Relaxed point defects in BeO (P63mc)

Each is one defect in a periodic cell, named by the atoms that it adds and removes. Nearby atoms may have rearranged, and its site needn't be the most stable one. Unless it was free, the lattice is the bulk crystal's, which may come from another functional.

One interstitial Co atom (Be52CoO52, charge +3), loosely relaxed in r2SCAN:
105
Lattice="6.7263 6.9901 0 -2.6905 9.3202 0 4.0358 2.33 8.7397" pbc="T T T"
O 1.3 8.55 1.65
O 3.919 8.606 1.596
O 0.112 10.944 1.596
O 2.69 10.873 1.638
O 4.043 13.071 1.592
O 1.355 3.876 1.656
O 4.061 3.919 1.651
O -0.011 6.21 1.652
O 2.694 6.223 1.656
O 5.409 6.235 1.669
O 6.732 8.509 1.671
O -1.376 8.555 1.668
O 5.399 10.835 1.65
Be 5.142 7.916 2.011
Be -1.098 10.237 2.026
Be 4.034 14.483 1.978
Be 2.726 3.162 2.18
Be 1.344 5.437 2.183
Be 3.978 5.421 2.218
Be 0.044 7.722 2.217
Be 2.625 7.769 2.177
Be 1.399 10.093 2.179
Be 4.013 10.146 2.177
Be 6.742 10.157 2.218
Be 2.662 12.384 2.177
Be 5.413 12.37 2.179
Co 6.727 6.987 2.79
O 2.697 3.106 3.83
O 1.347 5.435 3.828
O 4.025 5.435 3.844
O 0.008 7.757 3.842
O 2.69 7.771 3.824
O 5.406 7.756 3.815
O 8.054 7.752 3.811
O 1.342 10.097 3.831
O 4.035 10.096 3.826
O 6.732 10.107 3.844
O 2.692 12.43 3.828
O 5.376 12.423 3.824
O 4.032 14.787 3.822
Be 1.359 3.904 4.384
Be 4.035 3.877 4.384
Be 2.667 6.216 4.382
Be 1.354 8.542 4.383
Be 3.949 8.593 4.393
Be 0.086 10.925 4.396
Be 2.691 10.875 4.373
Be 5.373 10.879 4.381
Be 4.038 13.113 4.388
Be 6.736 13.179 4.378
Be 5.276 6.156 4.485
Be 6.725 8.665 4.482
Be 5.484 15.468 4.479
O 4.036 3.882 6.027
O 2.694 6.213 6.014
O 5.375 6.213 6.043
O 1.35 8.541 6.019
O 4.043 8.543 6.001
O 6.726 8.547 6.04
O 9.417 8.542 6.012
O 2.69 10.874 6.018
O 5.374 10.875 6.011
O 8.07 10.875 6.023
O 4.036 13.21 6.002
O 6.726 13.202 6.007
O 5.387 15.537 6.036
Be 2.68 3.118 6.535
Be 2.698 7.754 6.549
Be 1.353 10.083 6.534
Be 4.041 10.098 6.546
Be 2.694 12.429 6.534
Be 5.395 12.424 6.544
Be 8.072 12.437 6.543
Be 4.018 5.434 6.568
Be 5.371 7.773 6.581
Be 8.074 7.772 6.566
Be 6.716 10.117 6.564
Be 6.739 14.738 6.561
Be 4.038 14.757 6.566
O 4.041 5.422 8.216
O 6.736 5.455 8.192
O 2.705 7.749 8.188
O 5.382 7.766 8.212
O 8.079 7.78 8.21
O 4.02 10.093 8.206
O 6.705 10.098 8.194
O 9.408 10.102 8.215
O 2.704 12.43 8.213
O 5.388 12.42 8.183
O 8.071 12.438 8.185
O 6.72 14.749 8.188
O 8.068 17.076 8.216
Be 4.04 3.882 8.636
Be 9.412 8.547 8.635
Be 2.693 10.87 8.629
Be 5.387 6.216 8.735
Be 4.035 8.533 8.731
Be 6.717 8.552 8.736
Be 5.365 10.875 8.724
Be 8.016 10.905 8.667
Be 4.089 13.235 8.668
Be 6.725 13.201 8.718
Be 9.419 13.191 8.725
Be 5.391 15.542 8.728
Be 8.077 15.467 8.663

One interstitial Co atom (Be52CoO52, charge +1, atomic moments summing to 2 μB), loosely relaxed in r2SCAN:
105
Lattice="6.7263 6.9901 0 -2.6905 9.3202 0 4.0358 2.33 8.7397" pbc="T T T"
Be 1.367 3.914 0.003
Be 0.014 6.181 0.003
Be 2.654 6.219 0.002
Be 1.391 8.543 0.007
Be 4.014 8.569 0.008
Be 0.035 10.88 0.009
Be 2.691 10.873 0.007
Be 5.359 10.912 0.006
Be 1.322 13.165 0.005
Be 4.024 13.17 0.006
Co 6.723 6.985 0.691
O 0.009 6.203 1.649
O 2.675 6.212 1.648
O 1.353 3.901 1.651
O 4.017 3.87 1.653
O 5.282 6.163 1.727
O -1.251 8.491 1.72
O 1.367 8.538 1.652
O 4.031 8.556 1.656
O 6.728 8.656 1.713
O 0.012 10.873 1.659
O 2.691 10.875 1.658
O 5.378 10.899 1.652
O 4.026 13.196 1.655
Be 2.684 3.107 2.194
Be 1.344 5.441 2.195
Be 3.975 5.404 2.22
Be 0.058 7.733 2.217
Be 2.694 7.762 2.192
Be 1.361 10.09 2.192
Be 4.037 10.115 2.191
Be 6.727 10.168 2.217
Be 2.675 12.42 2.192
Be 5.383 12.436 2.193
Be 5.31 7.808 2.265
Be -1.272 10.132 2.266
Be 4.027 14.676 2.266
O 2.687 3.104 3.843
O 1.343 5.437 3.838
O 2.695 7.767 3.835
O 1.347 10.095 3.841
O 4.037 10.102 3.838
O 2.687 12.426 3.841
O 5.381 12.434 3.836
O 4.016 5.426 3.86
O 0.017 7.755 3.853
O 5.377 7.773 3.858
O 8.077 7.768 3.863
O 6.726 10.121 3.85
O 4.035 14.748 3.858
Be 1.345 3.894 4.377
Be 4.032 3.88 4.374
Be 2.677 6.218 4.374
Be 5.372 6.209 4.372
Be 1.35 8.538 4.372
Be 4.025 8.549 4.377
Be 6.723 8.564 4.372
Be 0.009 10.878 4.38
Be 2.692 10.873 4.364
Be 5.382 10.886 4.373
Be 4.038 13.191 4.381
Be 6.729 13.198 4.383
Be 5.392 15.52 4.375
O 4.037 3.893 6.032
O 2.682 6.225 6.017
O 5.387 6.219 6.01
O 1.344 8.536 6.015
O 4.035 8.537 6.014
O 6.718 8.55 6.01
O 9.409 8.539 6.032
O 2.7 10.867 6.025
O 5.389 10.878 6.016
O 8.07 10.883 6.02
O 4.043 13.204 6.019
O 6.725 13.203 6.028
O 5.379 15.524 6.014
Be 2.68 3.118 6.512
Be 4.034 5.475 6.512
Be 8.037 7.747 6.51
Be 5.381 7.768 6.549
Be 1.347 10.08 6.507
Be 4.069 10.08 6.511
Be 6.731 10.1 6.548
Be 2.704 12.431 6.51
Be 2.687 7.772 6.552
Be 5.387 12.426 6.554
Be 8.069 12.435 6.554
Be 4.034 14.753 6.55
Be 6.723 14.752 6.553
O 6.716 5.423 8.207
O 4.033 5.528 8.171
O 7.993 7.719 8.17
O 2.685 7.781 8.207
O 5.38 7.768 8.201
O 4.117 10.055 8.17
O 6.744 10.097 8.205
O 9.374 10.126 8.168
O 2.741 12.448 8.167
O 5.393 12.418 8.21
O 8.073 12.439 8.209
O 6.713 14.75 8.21
O 8.067 17.031 8.161
Be 4.039 4.089 8.627
Be 9.242 8.447 8.595
Be 2.868 10.775 8.612

One interstitial Co atom (Be52CoO52, charge -1), loosely relaxed in r2SCAN:
105
Lattice="6.7263 6.9901 0 -2.6905 9.3202 0 4.0358 2.33 8.7397" pbc="T T T"
Be 1.355 8.538 0.002
Be 4.028 13.216 0.009
O 4.923 6.448 1.524
O -0.873 8.786 1.526
O 1.348 3.926 1.64
O 4.045 3.923 1.643
O -0.035 6.223 1.644
O 2.582 6.225 1.639
O 1.444 8.544 1.642
O 4.02 8.647 1.645
O 6.753 8.667 1.599
O 2.666 10.858 1.64
O 5.405 10.861 1.638
O 0.057 10.989 1.648
Co 4.042 15.805 1.603
O 4.023 12.945 1.68
Be 2.7 3.165 2.171
Be 1.306 5.459 2.172
Be 3.941 5.476 2.162
Be 0.09 7.79 2.163
Be 2.729 7.781 2.163
Be 5.323 7.846 2.216
Be 1.342 10.092 2.159
Be 4.029 10.134 2.175
Be 6.745 10.128 2.166
Be -1.264 10.184 2.212
Be 2.628 12.355 2.183
Be 5.415 12.354 2.187
Be 4.029 14.253 2.458
O 2.69 3.13 3.828
O 1.334 5.448 3.83
O 4.026 5.444 3.821
O 0.003 7.756 3.82
O 2.702 7.769 3.825
O 1.339 10.092 3.822
O 4.036 10.106 3.834
O 6.734 10.105 3.825
O 2.672 12.406 3.844
O 5.369 7.791 3.863
O 8.09 7.791 3.859
O 5.389 12.402 3.851
O 4.031 14.625 3.988
Be 1.344 8.536 4.347
Be 5.38 15.526 4.343
Be 1.342 3.897 4.36
Be 4.031 3.899 4.362
Be 2.687 6.223 4.36
Be 5.382 6.209 4.351
Be 4.029 8.55 4.377
Be 6.73 8.549 4.361
Be 0.006 10.889 4.367
Be 2.681 10.857 4.364
Be 5.392 10.855 4.375
Be 6.723 13.206 4.374
Be 4.035 13.11 4.471
O 4.041 3.899 5.993
O 2.684 6.219 6.006
O 5.38 6.222 6.013
O 1.341 8.526 5.981
O 4.024 8.545 6.014
O 6.723 8.553 6.007
O 9.419 8.559 5.996
O 2.691 10.872 5.995
O 5.388 10.868 6.015
O 8.066 10.887 5.997
O 6.718 13.204 6.02
O 5.388 15.534 6.006
O 4.046 13.169 6.061
Be 2.691 3.126 6.528
Be 4.038 5.45 6.541
Be 5.378 7.774 6.545
Be 8.071 7.769 6.533
Be 1.341 10.083 6.515
Be 4.036 10.094 6.547
Be 8.069 12.434 6.549
Be 4.039 14.76 6.544
Be 2.681 7.772 6.551
Be 6.735 10.097 6.552
Be 2.682 12.427 6.552
Be 5.388 12.412 6.579
Be 6.724 14.762 6.551
O 9.406 10.153 8.135
O 2.703 12.476 8.149
O 8.066 17.028 8.096
O 4.038 5.466 8.171
O 6.728 5.457 8.19
O 2.687 7.769 8.196
O 5.369 7.777 8.186
O 8.047 7.763 8.151
O 4.061 10.088 8.161
O 6.742 10.102 8.192
O 5.384 12.424 8.211
O 8.069 12.448 8.191
O 6.713 14.755 8.2
Be 4.04 3.887 8.714
Be 5.378 6.23 8.721
Be 6.721 8.548 8.729
Be 4.023 8.56 8.722
Be 9.405 8.589 8.708
Be 2.704 10.915 8.718
Be 8.08 10.893 8.736
Be 4.035 13.225 8.737
Be 6.722 13.207 8.733
Be 9.423 13.209 8.723
Be 5.381 15.561 8.72

One interstitial Co atom (Be52CoO52, charge -3), loosely relaxed in r2SCAN:
105
Lattice="6.7263 6.9901 0 -2.6905 9.3202 0 4.0358 2.33 8.7397" pbc="T T T"
Be 1.316 8.562 0.004
Be -0.008 1.121 0.189
Co 4.036 15.755 1.305
O 3.987 3.816 1.632
O 1.389 3.966 1.635
O 0.059 6.159 1.627
O 4.056 8.573 1.61
O 6.732 8.923 1.642
O 2.656 10.836 1.645
O -0.028 10.863 1.605
O 5.356 10.943 1.642
O 2.73 6.231 1.651
O 1.344 8.513 1.655
O 4.006 13.052 1.656
Be 1.172 0.874 2.06
Be 2.652 3.075 2.141
Be 5.553 7.864 2.074
Be 1.39 5.457 2.169
Be 2.76 7.776 2.171
Be 1.293 10.07 2.155
Be 4.049 10.106 2.155
Be 6.731 10.293 2.183
Be 2.642 12.377 2.165
Be 5.393 12.437 2.17
Be 3.944 5.32 2.281
Be 0.1 7.639 2.284
O 5.342 5.788 2.365
O 5.408 15.055 2.354
Be 4.007 14.344 2.587
O 2.658 3.081 3.802
O 1.327 5.439 3.827
O 2.75 7.777 3.822
O 5.396 7.832 3.826
O 8.06 7.802 3.805
O 1.338 10.081 3.807
O 4.041 10.113 3.813
O 6.716 10.155 3.843
O 2.67 12.414 3.829
O 5.391 12.429 3.848
O 3.841 5.37 3.946
Be 5.336 6.173 4.028
O 0.186 7.69 3.953
Be 5.417 15.477 3.966
O 4.031 14.635 4.158
Be 1.33 3.902 4.339
Be 6.735 8.547 4.343
Be -0.038 10.856 4.324
Be 2.682 10.867 4.328
Be 3.988 3.872 4.371
Be 2.643 6.225 4.415
Be 1.413 8.529 4.386
Be 4.08 8.547 4.357
Be 5.384 10.883 4.369
Be 6.746 13.19 4.422
Be 4.049 13.135 4.487
O 9.414 8.575 5.949
O 4.037 3.909 5.959
O 2.649 6.257 6.036
O 5.37 6.259 6.037
O 1.378 8.542 5.99
O 4.041 8.574 6.016
O 6.74 8.578 6.008
O 2.697 10.889 5.952
O 5.376 10.881 6.018
O 8.038 10.924 5.955
O 4.08 13.17 6.05
O 6.717 13.2 6.054
O 5.42 15.574 6.079
Be 2.68 3.178 6.438
Be 1.34 10.092 6.447
Be 5.396 7.768 6.534
Be 8.087 7.773 6.528
Be 4.024 10.118 6.548
Be 6.73 10.113 6.54
Be 2.686 12.488 6.468
Be 4.047 14.821 6.471
Be 6.713 14.795 6.539
Be 4.061 5.492 6.57
Be 2.698 7.796 6.57
Be 5.386 12.429 6.589
Be 8.069 12.457 6.571
O 9.33 10.255 7.967
O 2.748 12.581 7.99
O 8.057 17.016 7.988
O 4.035 5.613 8.148
O 6.738 5.497 8.187
O 2.691 7.826 8.204
O 8.098 7.835 8.204
O 5.41 7.85 8.192
O 6.714 10.145 8.192
O 4.014 10.156 8.192
O 5.386 12.444 8.217
O 8.059 12.485 8.206
O 6.725 14.769 8.21
Be 9.497 8.75 8.536
Be 2.599 11.077 8.545
Be 5.363 6.253 8.686
Be 4.038 8.593 8.724
Be 6.765 8.585 8.728
Be 8.091 10.922 8.693
Be 6.719 13.23 8.737
Be 9.455 13.238 8.716
Be 4.007 13.26 8.681
Be 5.384 15.583 8.711
Be 8.063 15.585 8.717

One interstitial Co atom (Be52CoO52, charge -2, atomic moments summing to 0.8 μB), loosely relaxed in r2SCAN:
105
Lattice="6.7263 6.9901 0 -2.6905 9.3202 0 4.0358 2.33 8.7397" pbc="T T T"
Be 2.679 6.232 0.042
Be 1.356 8.548 0.012
Be 4.033 8.577 0.007
Be -0.004 10.894 -0.001
Be 2.689 10.899 0.012
Be 4.045 13.21 0.018
O 4.728 6.586 1.405
O 1.338 3.922 1.634
O 4 3.878 1.592
O -0.053 6.216 1.643
O 2.45 6.315 1.589
O 1.376 8.596 1.644
O 6.746 8.65 1.601
O -1.041 8.691 1.569
O 3.973 8.719 1.648
O 5.42 10.849 1.642
O 0.015 10.952 1.647
O 4.104 12.927 1.642
Co 3.845 15.746 1.604
O 2.652 10.903 1.655
Be 2.691 7.769 2.138
Be 2.688 3.168 2.158
Be 1.326 5.477 2.157
Be 0.054 7.776 2.162
Be 5.265 7.875 2.203
Be -1.311 10.14 2.2
Be 1.335 10.12 2.167
Be 6.75 10.119 2.163
Be 4.012 10.178 2.182
Be 2.651 12.45 2.183
Be 5.433 12.356 2.188
Be 4.534 5.309 2.251
Be 3.799 14.187 2.535
O 2.699 3.123 3.825
O 1.34 5.44 3.829
O 0.032 7.752 3.825
O 2.705 7.778 3.82
O 1.344 10.097 3.832
O 4.042 10.115 3.846
O 6.744 10.096 3.824
O 4.032 5.44 3.864
O 5.364 7.808 3.858
O 8.089 7.772 3.853
O 2.697 12.388 3.886
O 5.41 12.384 3.861
O 4.142 14.618 4.049
Be 1.352 3.899 4.349
Be 2.704 6.218 4.318
Be 5.434 6.186 4.287
Be 1.36 8.533 4.342
Be 4.05 3.899 4.364
Be 4.028 8.55 4.37
Be 6.729 8.541 4.353
Be 0.008 10.887 4.361
Be 2.689 10.855 4.376
Be 5.403 10.85 4.378
Be 6.739 13.199 4.369
Be 5.422 15.51 4.368
Be 4.071 13.104 4.491
O 4.053 3.895 5.999
O 2.692 6.222 5.997
O 5.4 6.22 6.008
O 1.351 8.53 5.983
O 4.032 8.549 6.01
O 6.73 8.556 5.998
O 9.427 8.562 5.997
O 2.7 10.864 6.011
O 5.393 10.867 6.021
O 8.07 10.892 5.987
O 6.729 13.205 6.021
O 5.414 15.541 6.022
O 4.052 13.152 6.085
Be 2.696 3.14 6.515
Be 4.05 5.456 6.526
Be 2.694 7.768 6.543
Be 5.386 7.766 6.535
Be 8.07 7.771 6.53
Be 1.351 10.08 6.526
Be 8.083 12.441 6.545
Be 4.048 14.758 6.533
Be 4.044 10.09 6.558
Be 6.741 10.099 6.554
Be 2.685 12.417 6.564
Be 5.402 12.413 6.588
Be 6.738 14.764 6.558
O 8.033 7.758 8.126
O 9.401 10.183 8.106
O 8.088 17.031 8.108
O 6.72 5.445 8.179
O 4.042 5.465 8.168
O 2.704 7.764 8.177
O 5.366 7.77 8.165
O 4.063 10.094 8.176
O 6.741 10.124 8.181
O 5.389 12.436 8.215
O 2.697 12.456 8.17
O 8.068 12.465 8.187
O 6.723 14.765 8.193
Be 4.03 3.889 8.713
Be 5.381 6.236 8.717
Be 4.036 8.551 8.731
Be 9.335 8.62 8.68
Be 2.685 10.895 8.724
Be 9.428 13.213 8.727
Be 5.369 15.564 8.711

One interstitial Co atom (Be52CoO52, atomic moments summing to 1 μB), loosely relaxed in r2SCAN:
105
Lattice="6.7263 6.9901 0 -2.6905 9.3202 0 4.0358 2.33 8.7397" pbc="T T T"
Be 4.03 13.209 0.01
Co 4.031 15.826 1.359
O 4.91 6.414 1.497
O -0.882 8.739 1.509
O 1.34 3.897 1.645
O 4.036 3.918 1.645
O -0.03 6.219 1.644
O 2.572 6.217 1.641
O 1.447 8.556 1.642
O 4.007 8.641 1.643
O 6.746 8.583 1.64
O 2.685 10.889 1.647
O 5.396 10.868 1.647
O 0.067 10.971 1.645
O 4.028 13.08 1.692
Be 2.7 3.152 2.182
Be 1.298 5.44 2.18
Be 3.914 5.458 2.169
Be 0.117 7.773 2.17
Be 2.712 7.775 2.173
Be 5.258 7.828 2.21
Be 1.369 10.102 2.171
Be 4.026 10.137 2.185
Be 6.734 10.106 2.179
Be -1.197 10.157 2.211
Be 2.645 12.392 2.197
Be 5.405 12.38 2.194
Be 4.032 14.396 2.489
O 2.689 3.117 3.835
O 1.332 5.436 3.833
O 4.023 5.438 3.823
O 0.011 7.758 3.823
O 2.699 7.764 3.83
O 5.369 7.762 3.833
O 8.092 7.763 3.837
O 1.346 10.092 3.831
O 4.037 10.103 3.84
O 6.731 10.089 3.823
O 5.388 12.408 3.848
O 2.679 12.413 3.852
O 4.035 14.661 3.985
Be 6.727 8.536 4.348
Be 1.339 3.888 4.363
Be 4.029 3.892 4.367
Be 2.679 6.217 4.365
Be 5.363 6.209 4.377
Be 1.351 8.54 4.364
Be 4.028 8.544 4.372
Be 0.012 10.881 4.373
Be 2.684 10.859 4.375
Be 5.393 10.857 4.371
Be 6.727 13.202 4.378
Be 5.401 15.524 4.372
Be 4.04 13.119 4.461
O 4.038 3.896 6.002
O 2.686 6.218 6.013
O 5.377 6.215 6.019
O 1.344 8.542 6.011
O 4.03 8.539 6.005
O 6.718 8.544 5.992
O 9.417 8.552 6.015
O 2.691 10.872 6.022
O 5.395 10.872 6.008
O 8.066 10.884 6
O 6.725 13.209 6.022
O 5.388 15.53 6.009
O 4.046 13.176 6.056
Be 2.686 3.131 6.522
Be 4.032 5.447 6.546
Be 5.376 7.767 6.543
Be 8.052 7.761 6.516
Be 4.056 10.087 6.522
Be 6.735 10.093 6.542
Be 2.686 12.435 6.545
Be 8.07 12.435 6.548
Be 4.038 14.756 6.549
Be 2.686 7.771 6.551
Be 1.343 10.093 6.551
Be 5.395 12.417 6.57
Be 6.727 14.762 6.557
O 8.007 7.751 8.136
O 4.098 10.077 8.143
O 9.402 10.151 8.144
O 4.033 5.46 8.189
O 6.727 5.451 8.194
O 2.683 7.776 8.202
O 5.361 7.767 8.186
O 6.747 10.098 8.189
O 5.392 12.428 8.21
O 2.709 12.473 8.159
O 8.068 12.453 8.193
O 6.719 14.768 8.207
O 8.068 17.067 8.191
Be 9.256 8.6 8.64
Be 4.038 3.914 8.701
Be 5.379 6.225 8.729
Be 4.029 8.546 8.725
Be 6.689 8.547 8.731
Be 2.848 10.922 8.651
Be 5.419 10.874 8.738
Be 8.068 10.908 8.73
Be 4.054 13.233 8.733
Be 6.728 13.218 8.738
Be 9.415 13.215 8.733
Be 5.373 15.549 8.725

One interstitial Co atom (Be52CoO52, charge +2, atomic moments summing to 3 μB), loosely relaxed in r2SCAN:
105
Lattice="6.7263 6.9901 0 -2.6905 9.3202 0 4.0358 2.33 8.7397" pbc="T T T"
Be 1.347 3.889 0.002
Be 2.67 6.223 0.004
Be 2.684 10.857 0.002
Be 5.387 10.855 0.002
Be 4.037 14.643 1.228
O 4.051 3.911 1.647
O -0.006 6.216 1.647
O 5.333 6.234 1.551
O -1.298 8.551 1.551
O 3.961 8.6 1.613
O 0.075 10.931 1.618
O 4.041 13.155 1.568
O 1.35 3.884 1.656
O 2.685 6.225 1.655
O 6.728 8.527 1.656
O 1.331 8.551 1.651
O 2.692 10.894 1.652
O 5.385 10.871 1.653
Be 5.221 7.91 2.077
Be -1.182 10.241 2.082
Be 2.717 3.153 2.186
Be 1.341 5.439 2.184
Be 4.002 5.431 2.19
Be 0.028 7.743 2.189
Be 2.651 7.772 2.186
Be 1.383 10.103 2.187
Be 4.017 10.146 2.188
Be 6.73 10.139 2.196
Be 2.688 12.438 2.19
Be 5.388 12.428 2.188
Co 6.728 6.708 2.854
O 2.698 3.107 3.836
O 1.342 5.437 3.829
O 4.035 5.44 3.839
O -0.001 7.763 3.841
O 2.685 7.77 3.834
O 5.364 7.765 3.825
O 8.092 7.766 3.83
O 1.35 10.097 3.841
O 4.033 10.097 3.835
O 6.729 10.101 3.834
O 2.697 12.428 3.839
O 5.374 12.427 3.829
O 4.033 14.726 4.142
Be 1.352 3.896 4.369
Be 4.041 3.879 4.373
Be 2.671 6.213 4.37
Be 1.353 8.543 4.372
Be 3.997 8.562 4.379
Be 6.722 8.621 4.432
Be 0.042 10.894 4.383
Be 2.693 10.877 4.371
Be 5.377 10.881 4.369
Be 4.039 13.151 4.423
Be 6.725 13.184 4.371
Be 5.28 6.144 4.541
Be 5.477 15.457 4.534
O 4.039 3.89 6.02
O 2.687 6.208 6.013
O 1.35 8.543 6.035
O 4.038 8.543 6.008
O 6.724 8.544 6.026
O 9.424 8.544 6.036
O 2.683 10.867 6.038
O 5.386 10.871 6.009
O 8.07 10.875 6.012
O 6.724 13.201 6.012
O 5.35 6.222 6.105
O 4.04 13.176 6.064
O 5.41 15.54 6.094
Be 2.688 3.13 6.525
Be 2.708 7.751 6.534
Be 1.349 10.086 6.517
Be 4.054 10.092 6.529
Be 2.691 12.435 6.543
Be 8.067 12.431 6.542
Be 4.009 5.433 6.589
Be 5.371 7.779 6.585
Be 8.063 7.772 6.563
Be 6.724 10.108 6.553
Be 5.39 12.414 6.56
Be 4.034 14.746 6.579
Be 6.738 14.731 6.57
O 4.033 5.427 8.227
O 6.731 5.448 8.215
O 2.714 7.74 8.178
O 5.379 7.774 8.219
O 8.05 7.777 8.193
O 4.056 10.089 8.176
O 6.723 10.098 8.197
O 9.407 10.126 8.184
O 2.698 12.448 8.197
O 5.39 12.416 8.205
O 8.069 12.441 8.193
O 6.713 14.731 8.196
O 8.07 17.077 8.297
Be 9.315 8.608 8.62
Be 2.796 10.926 8.616
Be 8.079 15.363 8.647
Be 4.037 3.893 8.7
Be 4.043 8.537 8.735
Be 5.391 10.873 8.734
Be 8.035 10.908 8.692
Be 4.075 13.231 8.698
Be 5.377 15.539 8.733
